Relaxed point defects in Si2ON2 (Cmc21)

Each is one defect in a periodic cell, named by the atoms that it adds and removes. Nearby atoms may have rearranged, and its site needn't be the most stable one. Unless it was free, the lattice is the bulk crystal's, which may come from another functional.

One interstitial Zn atom (N64O32Si64Zn, charge +2), relaxed in r2SCAN:
161
Lattice="-8.8849 0 9.7122 8.8849 0 9.7122 -8.8849 11.0027 0" pbc="T T T"
N -6.396 7.579 0.761
Si -2.894 1.911 2.444
Si -6.02 7.427 2.433
Si -10.449 10.179 2.443
Si -7.321 10.179 2.443
Si -1.584 4.658 2.465
O -4.449 7.084 2.682
O -8.885 9.855 2.714
N -1.938 0.694 3.182
N 1.939 0.693 3.182
N -2.534 3.437 3.18
N -6.947 6.185 3.189
N -6.378 8.945 3.179
Si -1.571 0.831 4.864
Si 1.571 0.83 4.864
Si -6.031 3.574 4.851
Si -2.895 3.582 4.871
Si -7.32 6.338 4.858
Si -1.575 6.332 4.854
Si -11.758 9.085 4.857
Si -6.011 9.085 4.857
O 0 1.165 5.103
O -4.464 3.919 5.116
O -8.884 6.67 5.125
O -4.44 9.407 5.106
N -6.386 2.062 5.605
N -2.51 2.07 5.609
N 2.511 2.07 5.609
N -6.989 4.804 5.617
N -1.948 4.82 5.601
N -6.379 7.567 5.609
N -2.501 7.566 5.607
N -10.825 10.32 5.612
N -6.945 10.32 5.613
Si -6.004 1.902 7.264
Si -2.864 1.921 7.288
Si 2.864 1.922 7.288
Si -7.293 4.675 7.287
Si -1.571 4.672 7.279
Si 1.571 4.672 7.279
Si -11.771 7.435 7.277
Si -5.998 7.435 7.277
Si -2.865 7.42 7.285
Si -10.455 10.171 7.288
Si -7.315 10.171 7.288
Si -1.57 10.165 7.275
O -4.44 1.599 7.541
O 4.44 1.599 7.541
O 0 4.338 7.514
O -4.437 7.089 7.535
O -8.885 9.835 7.537
O -8.885 4.302 7.733
N -6.946 0.682 8.033
N -1.939 0.681 8.039
N 1.939 0.681 8.039
N -6.392 3.414 8.043
N -2.507 3.438 8.039
N 2.506 3.438 8.039
N -10.831 6.183 8.033
N -6.939 6.182 8.033
N -1.936 6.182 8.035
N 1.936 6.181 8.035
N -11.397 8.933 8.044
N -6.372 8.933 8.044
N -2.494 8.934 8.038
Si -7.292 0.842 9.696
Si -1.572 0.82 9.714
Si 1.573 0.82 9.714
Si 7.292 0.842 9.696
Si -5.958 3.556 9.695
Si -2.851 3.589 9.716
Si 2.85 3.589 9.716
Si 5.958 3.557 9.694
Si -1.567 6.338 9.708
Si 1.567 6.338 9.708
Si -10.457 6.366 9.692
Si -7.313 6.365 9.692
Si -14.929 9.086 9.714
Si -11.787 9.084 9.713
Si -5.983 9.084 9.713
Si -2.84 9.086 9.714
Zn -8.889 3.625 9.826
O -8.885 1.454 9.887
O 0 1.136 9.971
O -4.434 3.962 9.98
O 4.434 3.962 9.98
O -8.885 6.67 9.952
O 0 6.671 9.954
O -13.358 9.42 9.973
O -4.412 9.42 9.973
N -10.668 4.724 10.406
N -7.104 4.723 10.405
N -6.365 2.071 10.469
N -2.505 2.07 10.46
N 2.505 2.07 10.461
N 6.366 2.072 10.469
N -1.932 4.829 10.467
N 1.932 4.828 10.467
N -11.417 7.544 10.463
N -6.352 7.543 10.463
N -2.488 7.579 10.473
N -15.902 10.334 10.457
N -10.841 10.309 10.465
N -6.928 10.309 10.465
N -1.867 10.335 10.457
Si -2.853 1.92 12.138
Si 2.853 1.92 12.139
Si -1.566 4.677 12.141
Si 1.566 4.677 12.141
Si -11.77 7.426 12.147
Si -6 7.426 12.147
Si -2.864 7.427 12.144
Si -10.455 10.168 12.135
Si -7.315 10.168 12.135
Si -5.991 1.911 12.156
Si -7.301 4.657 12.177
O -8.885 4.266 12.341
O -4.427 1.587 12.386
O 4.427 1.587 12.386
O 0 4.347 12.395
O -4.436 7.085 12.394
O -8.885 9.831 12.373
N -1.93 0.678 12.89
N 1.93 0.678 12.891
N -6.352 3.436 12.892
N -2.494 3.434 12.892
N 2.495 3.434 12.892
N -10.821 6.174 12.874
N -6.949 6.174 12.874
N -1.937 6.185 12.901
N -11.386 8.929 12.892
N -6.384 8.928 12.892
N -2.507 8.945 12.891
Si -1.565 0.822 14.563
Si 1.565 0.821 14.563
Si -5.99 3.582 14.583
Si -2.854 3.574 14.563
Si -7.309 6.331 14.567
Si -1.564 6.338 14.57
Si -11.756 9.079 14.567
Si -6.013 9.079 14.567
O 0 1.157 14.828
O -4.42 3.919 14.827
O -8.884 6.647 14.786
O -4.444 9.407 14.818
N -2.499 2.063 15.317
N -6.937 4.82 15.313
N -1.896 4.804 15.329
N -6.383 7.566 15.32
N -2.506 7.567 15.321
N -10.825 10.317 15.319
N -6.945 10.316 15.319
Si -2.881 1.902 16.976
Si -1.592 4.676 16.999
Si -6.02 7.42 16.998
Si -7.315 10.165 16.988
O -4.448 7.089 17.248
O -8.885 9.858 17.253
N -1.938 0.682 17.745
N -2.493 3.415 17.755
N -6.391 8.934 17.751

One interstitial Zn atom (N64O32Si64Zn, charge +1, atomic moments summing to 0.7 μB), relaxed in r2SCAN:
161
Lattice="-8.8849 0 9.7122 8.8849 0 9.7122 -8.8849 11.0027 0" pbc="T T T"
N -6.378 7.56 0.752
Si -2.874 1.913 2.438
Si -6.014 7.419 2.427
Si -7.312 10.166 2.433
Si -1.591 4.683 2.457
O -4.442 7.092 2.674
O -8.885 9.844 2.67
N -1.939 0.68 3.182
N 1.939 0.68 3.182
N -2.503 3.431 3.185
N -6.943 6.183 3.182
N -6.383 8.929 3.183
Si -6.012 3.574 4.849
Si -1.57 0.827 4.859
Si 1.571 0.827 4.859
Si -2.872 3.576 4.866
Si -7.313 6.336 4.851
Si -1.573 6.332 4.866
Si -11.756 9.082 4.854
Si -6.013 9.082 4.855
O 0 1.158 5.102
O -4.443 3.902 5.104
O -8.884 6.653 5.108
O -4.443 9.407 5.104
N -6.389 2.068 5.61
N -2.503 2.065 5.613
N 2.503 2.065 5.612
N -6.94 4.82 5.602
N -1.941 4.817 5.611
N -6.382 7.57 5.608
N -2.5 7.571 5.611
N -10.826 10.32 5.608
N -6.943 10.32 5.609
Si -6.014 1.914 7.276
Si -2.868 1.919 7.288
Si 2.869 1.919 7.288
Si -7.288 4.688 7.265
Si -1.57 4.672 7.286
Si 1.57 4.671 7.286
Si -11.764 7.432 7.277
Si -6.005 7.432 7.277
Si -2.867 7.419 7.284
Si -10.455 10.174 7.281
Si -7.315 10.174 7.282
Si -1.571 10.165 7.281
O -4.445 1.602 7.536
O 4.446 1.602 7.536
O 0 4.342 7.53
O -8.885 4.369 7.533
O -4.44 7.095 7.53
O -8.885 9.846 7.53
N -6.944 0.679 8.04
N -1.943 0.679 8.039
N 1.944 0.679 8.039
N -6.388 3.434 8.039
N -2.5 3.431 8.038
N 2.5 3.431 8.039
N -10.839 6.185 8.039
N -6.931 6.185 8.039
N -1.94 6.181 8.039
N 1.94 6.181 8.039
N -11.381 8.932 8.038
N -6.388 8.932 8.038
N -2.5 8.93 8.038
Si -7.288 0.79 9.714
Si -1.569 0.825 9.711
Si 1.57 0.824 9.711
Si 7.289 0.79 9.714
Si -5.977 3.564 9.705
Si -2.851 3.576 9.714
Si 2.851 3.576 9.714
Si 5.977 3.564 9.705
Si -10.469 6.35 9.705
Si -7.301 6.35 9.705
Si -1.568 6.326 9.713
Si 1.569 6.326 9.713
Si -14.891 9.064 9.71
Si -11.753 9.086 9.709
Si -6.016 9.085 9.709
Si -2.878 9.064 9.71
Zn -8.887 3.496 9.768
O -8.885 6.622 9.948
O -8.885 1.081 9.99
O 0 1.153 9.959
O -4.429 3.914 9.968
O 4.429 3.914 9.968
O 0 6.661 9.96
O -13.324 9.401 9.957
O -4.446 9.401 9.957
N -6.388 2.063 10.466
N -2.499 2.064 10.466
N 2.499 2.064 10.466
N 6.388 2.063 10.467
N -10.807 4.8 10.458
N -6.963 4.799 10.458
N -1.931 4.815 10.467
N 1.931 4.815 10.468
N -11.387 7.569 10.47
N -6.383 7.569 10.469
N -2.506 7.56 10.465
N -15.812 10.303 10.473
N -10.825 10.317 10.467
N -6.945 10.317 10.468
N -1.958 10.303 10.473
Si -6.011 1.913 12.149
Si -2.866 1.92 12.139
Si 2.866 1.92 12.139
Si -1.568 4.672 12.142
Si 1.569 4.672 12.142
Si -11.76 7.432 12.146
Si -6.009 7.432 12.146
Si -2.87 7.419 12.139
Si -10.455 10.174 12.141
Si -7.315 10.174 12.141
Si -1.573 10.166 12.145
Si -7.294 4.682 12.169
O -4.441 1.595 12.381
O 4.441 1.596 12.381
O 0 4.344 12.397
O -8.885 4.35 12.351
O -4.443 7.092 12.387
O -8.885 9.843 12.388
N -1.94 0.681 12.894
N 1.941 0.68 12.894
N -6.381 3.431 12.897
N -2.501 3.431 12.892
N 2.501 3.432 12.892
N -10.829 6.189 12.898
N -6.941 6.189 12.898
N -1.941 6.183 12.894
N -11.386 8.936 12.896
N -6.383 8.935 12.896
N -2.501 8.929 12.895
Si -1.569 0.825 14.566
Si 1.57 0.825 14.566
Si -6.012 3.576 14.579
Si -2.872 3.574 14.561
Si -7.311 6.331 14.578
Si -1.571 6.336 14.563
Si -11.757 9.082 14.569
Si -6.012 9.082 14.57
O 0 1.153 14.818
O -4.441 3.902 14.816
O -8.884 6.653 14.811
O -4.441 9.407 14.816
N -2.495 2.068 15.322
N -6.943 4.817 15.323
N -1.944 4.819 15.314
N -6.385 7.571 15.323
N -2.502 7.57 15.32
N -10.828 10.32 15.324
N -6.941 10.32 15.324
Si -2.871 1.914 16.988
Si -1.596 4.688 16.976
Si -6.017 7.419 16.996
Si -7.314 10.165 16.994
O -4.445 7.095 17.242
O -8.885 9.846 17.245
N -6.384 8.93 17.75
N -1.94 0.679 17.752
N -2.497 3.434 17.751

One interstitial Na atom (N32NaO16Si32, charge -1), loosely relaxed in r2SCAN:
81
Lattice="8.8849 -5.5014 0 -8.8849 -5.5014 0 0 -5.5014 -9.7122" pbc="T T T"
Si -7.246 -10.257 -9.703
Si -1.624 -10.261 -9.703
Si 1.562 -10.168 -9.703
Si 7.337 -10.167 -9.704
O 0.054 -15.479 -9.45
O 4.453 -12.645 -9.506
O -0.04 -9.986 -9.454
N 2.495 -14.453 -8.955
N -2.446 -14.433 -8.971
N 1.971 -11.705 -8.96
N 6.934 -11.705 -8.961
N -2.476 -8.953 -8.954
N 2.455 -8.932 -8.968
N -6.808 -11.738 -8.937
N -2.063 -11.739 -8.933
Si -1.549 -11.893 -7.326
Si 1.596 -11.852 -7.298
Na -4.429 -11.697 -7.259
Si -6.03 -9.093 -7.293
Si -2.837 -9.094 -7.293
Si 2.869 -9.116 -7.342
Si 6.03 -9.116 -7.342
Si -1.578 -6.351 -7.298
Si 1.568 -6.39 -7.328
O 0.019 -12.188 -7.056
O -4.434 -9.439 -7.057
O 4.45 -9.409 -7.05
O -0.001 -6.683 -7.055
N -2.496 -13.105 -6.529
N 2.498 -13.105 -6.523
N -6.892 -10.385 -6.532
N -1.976 -10.386 -6.53
N 1.972 -10.358 -6.525
N 6.927 -10.359 -6.527
N -2.479 -7.605 -6.523
N 2.512 -7.602 -6.531
Si -1.568 -10.226 -4.858
Si 1.59 -10.227 -4.859
Si -1.572 -4.727 -4.86
Si 1.586 -4.724 -4.859
Si -6.01 -7.473 -4.845
Si -2.856 -7.473 -4.845
Si 2.856 -7.477 -4.848
Si 6.046 -7.479 -4.846
O 4.451 -7.118 -4.692
O 0.008 -4.402 -4.652
O 0.009 -9.903 -4.648
O -4.433 -7.159 -4.626
N -1.924 -11.735 -4.093
N 1.965 -11.727 -4.098
N -6.385 -8.986 -4.103
N -2.483 -8.987 -4.104
N 2.491 -8.974 -4.095
N 6.411 -8.977 -4.095
N -1.945 -6.227 -4.097
N 1.941 -6.233 -4.093
Si -2.871 -9.134 -2.416
Si 2.866 -9.111 -2.419
Si -7.241 -6.397 -2.402
Si -1.626 -6.399 -2.401
Si 1.535 -6.363 -2.416
Si 7.367 -6.365 -2.416
Si -2.849 -3.611 -2.42
Si 2.886 -3.631 -2.414
O 4.451 -9.341 -2.236
O -8.832 -6.709 -2.191
O -0.035 -6.711 -2.191
O 4.45 -4.067 -2.247
N -1.896 -10.355 -1.677
N 1.97 -10.365 -1.675
N -6.289 -7.618 -1.686
N -2.579 -7.621 -1.687
N 2.47 -7.603 -1.673
N 6.434 -7.606 -1.672
N -1.956 -4.865 -1.675
N 1.911 -4.852 -1.676
O -4.432 -6.081 -0.332
Si -5.595 -7.352 -0.039
Si -3.273 -7.354 -0.04
Si 2.87 -7.448 -0.01
Si -2.85 -1.947 -0.009

One interstitial Na atom (N32NaO16Si32, charge -3), loosely relaxed in r2SCAN:
81
Lattice="8.8849 -5.5014 0 -8.8849 -5.5014 0 0 -5.5014 -9.7122" pbc="T T T"
Si -1.581 -10.202 -9.684
O 0.069 -15.378 -9.452
Si -3.086 -12.963 -9.478
O 4.483 -12.619 -9.497
O 0.016 -9.884 -9.441
N -2.328 -14.52 -9.002
N 2.508 -14.426 -8.954
N 2.013 -11.661 -8.959
N 6.997 -11.728 -8.951
N 2.538 -8.9 -8.985
N -6.942 -11.686 -8.942
N -1.995 -11.658 -8.896
N -2.48 -8.933 -8.93
Si 5.695 -8.702 -7.539
Na -0.223 -14.425 -7.25
Si 1.603 -11.78 -7.295
Si -5.99 -9.069 -7.29
Si -2.847 -9.052 -7.263
Si 2.864 -9.046 -7.293
Si -1.635 -6.261 -7.252
Si 1.548 -6.327 -7.294
Si -1.594 -11.774 -7.247
O 0.019 -12.135 -7.121
O -4.431 -9.4 -7.021
O -0.028 -6.605 -7.018
O 4.375 -9.502 -6.895
N -6.964 -10.294 -6.551
N 2.466 -13.069 -6.535
N -1.93 -10.272 -6.482
N 1.888 -10.274 -6.541
N 6.857 -10.285 -6.537
N 2.471 -7.551 -6.518
N -2.525 -7.549 -6.495
N -2.318 -13.089 -6.436
Si 2.908 -7.439 -4.854
Si -1.669 -4.7 -4.885
Si 1.55 -4.698 -4.855
Si -1.595 -10.151 -4.784
Si 1.543 -10.163 -4.837
Si -6.098 -7.402 -4.829
Si -2.924 -7.424 -4.813
Si 6.1 -7.422 -4.811
O 4.484 -7.106 -4.675
O -0.04 -4.457 -4.745
O -0.017 -9.744 -4.612
O -4.511 -7.109 -4.617
N -1.93 -11.65 -4.076
N 1.84 -11.682 -4.127
N -6.427 -8.949 -4.123
N -2.546 -8.921 -4.052
N 2.525 -8.943 -4.101
N 6.383 -8.947 -4.068
N 1.972 -6.195 -4.103
N -2.022 -6.186 -4.049
O -0.083 -2.202 -2.982
Si -7.811 -6.523 -2.491
Si 7.682 -6.477 -2.464
Si 2.888 -9.141 -2.416
Si -1.637 -6.386 -2.363
Si 1.56 -6.36 -2.433
Si -2.804 -3.562 -2.393
Si 2.793 -3.553 -2.43
Si -2.872 -9.097 -2.34
O -4.505 -9.325 -2.171
O 4.485 -9.322 -2.161
O -0.017 -6.669 -2.237
N -1.957 -10.398 -1.701
N 2 -10.375 -1.692
N -6.656 -7.625 -1.69
N 2.49 -7.591 -1.676
N 1.942 -4.859 -1.68
N -2.484 -7.614 -1.57
N 6.504 -7.581 -1.648
N -1.943 -4.846 -1.635
O -4.554 -6.838 -0.281
Si 7.377 -4.751 -0.076
Si -7.25 -4.704 -0.068
Si 2.82 -1.867 -0.116
Si 2.906 -7.424 -0.021
Si 1.596 -4.654 -0.014
Si -2.806 -1.924 -0.021

One interstitial Na atom (N32NaO16Si32, charge -2, atomic moments summing to 0.3 μB), loosely relaxed in r2SCAN:
81
Lattice="8.8849 -5.5014 0 -8.8849 -5.5014 0 0 -5.5014 -9.7122" pbc="T T T"
Si -7.239 -10.283 -9.699
Si -1.628 -10.282 -9.7
Si 1.565 -10.171 -9.704
Si 7.337 -10.171 -9.704
O 0.056 -15.487 -9.46
O 4.45 -12.654 -9.502
O -0.039 -9.978 -9.466
N 2.493 -14.461 -8.955
N -2.447 -14.45 -8.968
N 1.962 -11.714 -8.962
N 6.937 -11.712 -8.962
N -2.476 -8.959 -8.955
N 2.467 -8.952 -8.967
N -6.811 -11.755 -8.935
N -2.052 -11.754 -8.935
Si 5.986 -9.081 -7.35
Si -1.553 -11.893 -7.329
Si 1.596 -11.834 -7.295
Na -4.431 -11.68 -7.294
Si -6.033 -9.089 -7.292
Si -2.834 -9.088 -7.293
Si 2.914 -9.085 -7.349
Si 1.571 -6.393 -7.33
Si -1.579 -6.331 -7.295
O -4.434 -9.419 -7.052
O 0.02 -12.17 -7.047
O 4.451 -9.515 -6.953
O -0.004 -6.668 -7.05
N -2.473 -13.103 -6.506
N 2.495 -13.097 -6.526
N -6.889 -10.381 -6.53
N -1.978 -10.379 -6.53
N 1.971 -10.339 -6.536
N 6.93 -10.337 -6.538
N -2.478 -7.595 -6.526
N 2.491 -7.603 -6.507
Si -1.569 -10.22 -4.859
Si 1.594 -10.22 -4.872
Si -1.577 -4.718 -4.874
Si 1.587 -4.72 -4.86
Si -6.015 -7.468 -4.846
Si -2.853 -7.467 -4.846
Si 2.853 -7.477 -4.842
Si 6.049 -7.476 -4.841
O 0.01 -9.905 -4.653
O 4.451 -7.128 -4.684
O 0.007 -4.405 -4.654
O -4.434 -7.162 -4.634
N -1.935 -11.723 -4.087
N 1.964 -11.718 -4.102
N -6.4 -8.975 -4.108
N -2.469 -8.975 -4.108
N 2.486 -8.972 -4.088
N 6.417 -8.972 -4.089
N -1.948 -6.215 -4.103
N 1.952 -6.223 -4.088
Si -2.876 -9.119 -2.414
Si 2.863 -9.116 -2.416
Si -7.242 -6.4 -2.402
Si -1.626 -6.399 -2.402
Si 1.545 -6.356 -2.414
Si 7.356 -6.356 -2.413
Si -2.846 -3.614 -2.417
Si 2.892 -3.618 -2.414
O 4.451 -4.093 -2.34
O 0.043 -12.194 -2.201
O 4.451 -9.333 -2.237
O -0.027 -6.693 -2.203
N -1.909 -10.353 -1.675
N 1.968 -10.365 -1.675
N -6.312 -7.622 -1.69
N -2.556 -7.621 -1.69
N 2.469 -7.605 -1.67
N 6.431 -7.605 -1.67
N -1.952 -4.863 -1.675
N 1.926 -4.853 -1.674
O -4.432 -6.075 -0.346
Si 2.864 -7.455 -0.006
Si -5.531 -7.414 -0.016
Si -3.334 -7.413 -0.014
Si -2.849 -1.953 -0.005

One interstitial Na atom (N32NaO16Si32, atomic moments summing to 0.4 μB), relaxed in r2SCAN:
81
Lattice="8.8849 -5.5014 0 -8.8849 -5.5014 0 0 -5.5014 -9.7122" pbc="T T T"
O 0.004 -15.397 -9.466
O 4.451 -12.661 -9.482
O 0.014 -9.894 -9.467
O -4.433 -12.256 -9.054
N -2.5 -14.455 -8.954
N 2.487 -14.47 -8.984
N -6.937 -11.761 -9.011
N -1.93 -11.758 -9.01
N 1.969 -11.708 -8.978
N 6.932 -11.705 -8.977
N -2.468 -8.966 -8.984
N 2.52 -8.956 -8.955
Si -1.533 -11.878 -7.352
Si 1.549 -6.379 -7.353
Si 1.597 -11.849 -7.311
Si -6.03 -9.085 -7.321
Si -2.839 -9.083 -7.321
Si 2.873 -9.111 -7.299
Si 6.03 -9.109 -7.299
Si -1.581 -6.346 -7.311
O 0.027 -12.168 -7.052
O -4.434 -9.402 -7.084
O -0.011 -6.668 -7.054
O 4.452 -9.373 -7.014
Na -4.434 -11.627 -6.909
N -6.878 -10.385 -6.56
N -1.991 -10.382 -6.559
N -2.474 -13.091 -6.543
N 2.497 -13.099 -6.547
N 1.974 -10.356 -6.538
N 6.929 -10.354 -6.537
N -2.482 -7.596 -6.547
N 2.49 -7.591 -6.544
Si -1.569 -10.209 -4.885
Si 1.584 -10.217 -4.872
Si -6.013 -7.457 -4.871
Si -2.857 -7.455 -4.87
Si 2.846 -7.469 -4.857
Si 6.056 -7.466 -4.856
Si -1.567 -4.715 -4.872
Si 1.587 -4.71 -4.885
O 0.007 -9.887 -4.677
O 4.451 -7.113 -4.727
O 0.011 -4.387 -4.676
O -4.435 -7.143 -4.644
N -1.937 -11.711 -4.108
N 1.954 -11.717 -4.116
N -6.399 -8.963 -4.129
N -2.468 -8.961 -4.128
N 2.502 -8.97 -4.11
N 6.402 -8.968 -4.11
N -1.939 -6.213 -4.116
N 1.954 -6.212 -4.109
Si -2.879 -9.109 -2.453
Si 2.895 -3.609 -2.454
Si 2.872 -9.111 -2.434
Si -7.289 -6.37 -2.435
Si -1.58 -6.368 -2.435
Si 1.571 -6.346 -2.432
Si 7.33 -6.344 -2.431
Si -2.855 -3.608 -2.434
O -4.434 -9.548 -2.343
O 0.015 -12.185 -2.197
O 4.451 -9.422 -2.203
O 0 -6.685 -2.199
N -1.93 -10.332 -1.686
N 1.949 -10.35 -1.692
N -6.318 -7.586 -1.711
N -2.552 -7.583 -1.71
N 2.505 -7.593 -1.695
N 6.396 -7.591 -1.695
N -1.93 -4.846 -1.692
N 1.947 -4.833 -1.687
Si -3.062 -7.478 -0.031
Si 2.874 -7.457 -0.023
Si -7.312 -4.739 -0.018
Si -1.555 -4.737 -0.018
Si 1.595 -4.681 -0.01
Si 7.307 -4.679 -0.009
Si -2.857 -1.953 -0.023
Si 3.081 -1.979 -0.032

One interstitial Na atom (N64NaO32Si64, charge +1), relaxed in r2SCAN:
161
Lattice="-8.8849 0 9.7122 8.8849 0 9.7122 -8.8849 11.0027 0" pbc="T T T"
N -6.38 7.561 0.753
Si -2.866 1.919 2.433
Si -1.592 4.682 2.435
Si -6.011 7.418 2.427
Si -7.313 10.167 2.433
O -4.438 7.09 2.671
O -8.885 9.845 2.67
N -1.936 0.682 3.179
N 1.936 0.682 3.179
N -2.499 3.434 3.184
N -6.941 6.182 3.184
N -6.381 8.931 3.179
Si -1.571 0.828 4.858
Si 1.571 0.828 4.857
Si -6.018 3.574 4.852
Si -2.875 3.578 4.863
Si -7.314 6.333 4.854
Si -1.572 6.33 4.86
Si -11.757 9.08 4.853
Si -6.013 9.08 4.853
O 0 1.158 5.1
O -4.448 3.905 5.104
O -8.884 6.654 5.111
O -4.442 9.406 5.102
N -6.389 2.067 5.611
N -2.505 2.066 5.609
N 2.505 2.066 5.609
N -6.957 4.812 5.609
N -1.943 4.818 5.608
N -6.381 7.568 5.606
N -2.5 7.569 5.607
N -10.826 10.319 5.605
N -6.944 10.319 5.605
Si -6.012 1.916 7.277
Si -2.865 1.921 7.285
Si 2.865 1.921 7.285
Si -7.301 4.683 7.277
Si -1.569 4.673 7.282
Si 1.569 4.673 7.282
Si -11.764 7.429 7.276
Si -6.006 7.43 7.276
Si -2.868 7.418 7.281
Si -10.455 10.172 7.279
Si -7.314 10.172 7.279
Si -1.573 10.164 7.277
O -4.443 1.61 7.537
O 4.443 1.611 7.537
O 0 4.345 7.524
O -4.44 7.093 7.529
O -8.885 9.842 7.526
O -8.885 4.344 7.6
N -6.934 0.674 8.036
N -1.942 0.677 8.035
N 1.943 0.678 8.035
N -2.493 3.431 8.036
N 2.493 3.431 8.036
N -10.835 6.185 8.035
N -6.935 6.185 8.034
N -1.94 6.181 8.038
N 1.94 6.182 8.037
N -11.385 8.932 8.035
N -6.384 8.932 8.035
N -2.498 8.928 8.036
N -6.403 3.425 8.051
Si -7.291 0.795 9.706
Si -1.569 0.822 9.708
Si 1.57 0.822 9.708
Si 7.291 0.795 9.705
Si -5.963 3.578 9.708
Si -2.837 3.575 9.712
Si 2.837 3.575 9.712
Si 5.964 3.578 9.707
Si -10.471 6.34 9.705
Si -7.298 6.34 9.705
Si -1.567 6.328 9.711
Si 1.567 6.328 9.711
Si -14.896 9.065 9.708
Si -11.757 9.085 9.707
Si -6.013 9.085 9.707
Si -2.873 9.065 9.708
Na -8.884 3.426 9.822
O -8.885 1.164 9.925
O -8.885 6.6 9.949
O 0 1.148 9.955
O -4.413 3.908 9.964
O 4.414 3.908 9.963
O 0 6.669 9.956
O -13.329 9.404 9.957
O -4.441 9.404 9.957
N -6.417 2.083 10.465
N -2.493 2.063 10.465
N 2.493 2.064 10.464
N 6.417 2.082 10.466
N -10.83 4.804 10.451
N -6.939 4.804 10.452
N -1.922 4.816 10.468
N 1.923 4.816 10.468
N -11.384 7.57 10.465
N -6.386 7.57 10.465
N -2.505 7.561 10.466
N -15.828 10.308 10.467
N -10.827 10.317 10.465
N -6.943 10.317 10.465
N -1.941 10.308 10.467
Si -6.018 1.919 12.145
Si -2.867 1.92 12.136
Si 2.867 1.92 12.136
Si -7.292 4.681 12.148
Si -1.568 4.671 12.144
Si 1.568 4.672 12.144
Si -11.755 7.43 12.14
Si -6.014 7.43 12.14
Si -2.874 7.418 12.139
Si -10.456 10.174 12.138
Si -7.314 10.174 12.138
Si -1.572 10.166 12.145
O -8.885 4.313 12.271
O -4.446 1.599 12.363
O 4.446 1.599 12.363
O 0 4.343 12.403
O -4.447 7.09 12.384
O -8.885 9.847 12.385
N -1.945 0.679 12.894
N 1.945 0.68 12.894
N -6.384 3.434 12.896
N -2.501 3.43 12.893
N 2.502 3.431 12.893
N -10.817 6.187 12.89
N -6.952 6.187 12.89
N -1.944 6.181 12.897
N -11.385 8.934 12.893
N -6.385 8.934 12.894
N -2.504 8.931 12.891
Si -1.57 0.824 14.565
Si 1.571 0.824 14.565
Si -6.009 3.578 14.575
Si -2.867 3.574 14.564
Si -7.312 6.33 14.572
Si -1.57 6.333 14.566
Si -11.757 9.08 14.566
Si -6.013 9.08 14.566
O 0 1.152 14.816
O -4.437 3.905 14.816
O -8.885 6.651 14.808
O -4.442 9.406 14.814
N -2.496 2.066 15.324
N -6.942 4.818 15.32
N -1.928 4.812 15.321
N -6.385 7.569 15.319
N -2.503 7.568 15.318
N -10.828 10.318 15.32
N -6.942 10.318 15.321
Si -2.873 1.916 16.99
Si -1.583 4.682 16.989
Si -6.016 7.418 16.993
Si -7.312 10.164 16.99
O -4.445 7.093 17.241
O -8.885 9.853 17.245
N -1.951 0.674 17.748
N -6.386 8.929 17.748
N -2.481 3.425 17.763

One interstitial Fe atom (FeN32O16Si32, charge +4), loosely relaxed in r2SCAN:
81
Lattice="8.8849 -5.5014 0 -8.8849 -5.5014 0 0 -5.5014 -9.7122" pbc="T T T"
Si -2.901 -7.352 -9.694
O 0.076 -15.129 -9.497
O -0.001 -9.806 -9.452
O -4.484 -12.659 -9.404
O 4.404 -12.511 -9.434
Fe -0.371 -13.109 -9.031
N 1.714 -11.862 -9.037
N -6.987 -11.739 -8.97
N -1.86 -11.68 -8.986
N -6.306 -8.998 -8.958
N 2.492 -9.028 -8.979
N -2.189 -14.231 -8.895
N 6.947 -11.604 -8.939
N -2.517 -8.88 -8.944
O -0.087 -12.359 -7.266
Si 1.581 -11.91 -7.295
Si -5.974 -9.143 -7.27
Si 2.884 -9.145 -7.316
Si -2.857 -9.014 -7.263
Si 1.571 -6.383 -7.279
Si -1.56 -6.278 -7.254
Si -1.684 -11.77 -7.224
O 4.49 -9.427 -7.199
Si 6.054 -9.028 -7.242
O -4.404 -9.397 -6.98
O -0.004 -6.642 -7.019
N 1.942 -10.407 -6.561
N 2.461 -13.139 -6.528
N -2.576 -13.002 -6.488
N -6.901 -10.384 -6.527
N -1.905 -10.261 -6.517
N 6.978 -10.255 -6.505
N 2.491 -7.646 -6.544
N -2.499 -7.509 -6.515
Si 1.577 -10.238 -4.866
Si -6.008 -7.476 -4.852
Si 2.843 -7.48 -4.863
Si 1.578 -4.722 -4.857
Si -1.565 -10.131 -4.823
Si -2.871 -7.375 -4.842
Si 5.966 -7.375 -4.802
Si -1.549 -4.624 -4.828
O 0.019 -9.889 -4.618
O -4.452 -7.106 -4.609
O 4.393 -7.117 -4.556
O 0.026 -4.341 -4.59
N 1.922 -11.755 -4.112
N -1.992 -11.63 -4.074
N -6.357 -8.999 -4.105
N 2.512 -9.008 -4.127
N -2.465 -8.879 -4.083
N 6.417 -8.878 -4.078
N 1.884 -6.259 -4.108
N -1.95 -6.133 -4.078
Si 2.891 -9.142 -2.457
Si -2.874 -9.054 -2.426
Si -7.33 -6.388 -2.435
Si 1.554 -6.395 -2.428
Si -1.582 -6.29 -2.413
Si 7.297 -6.303 -2.408
Si 2.88 -3.637 -2.427
Si -2.871 -3.542 -2.412
O -0.023 -12.142 -2.169
O -4.428 -9.409 -2.157
O 4.459 -9.427 -2.188
O -0.026 -6.691 -2.06
N 1.985 -10.386 -1.684
N -1.928 -10.272 -1.653
N -6.42 -7.633 -1.676
N 2.482 -7.644 -1.691
N -2.525 -7.529 -1.663
N 1.955 -4.888 -1.683
N -1.934 -4.775 -1.661
N 6.356 -7.526 -1.65
Si 2.887 -7.487 -0.033
Si -2.942 -7.36 -0.03
Si -7.227 -4.716 -0.017
Si 1.53 -4.717 -0.034
Si -1.561 -4.563 -0.012
Si 7.369 -4.648 -0.012
Si 2.821 -1.996 -0.005
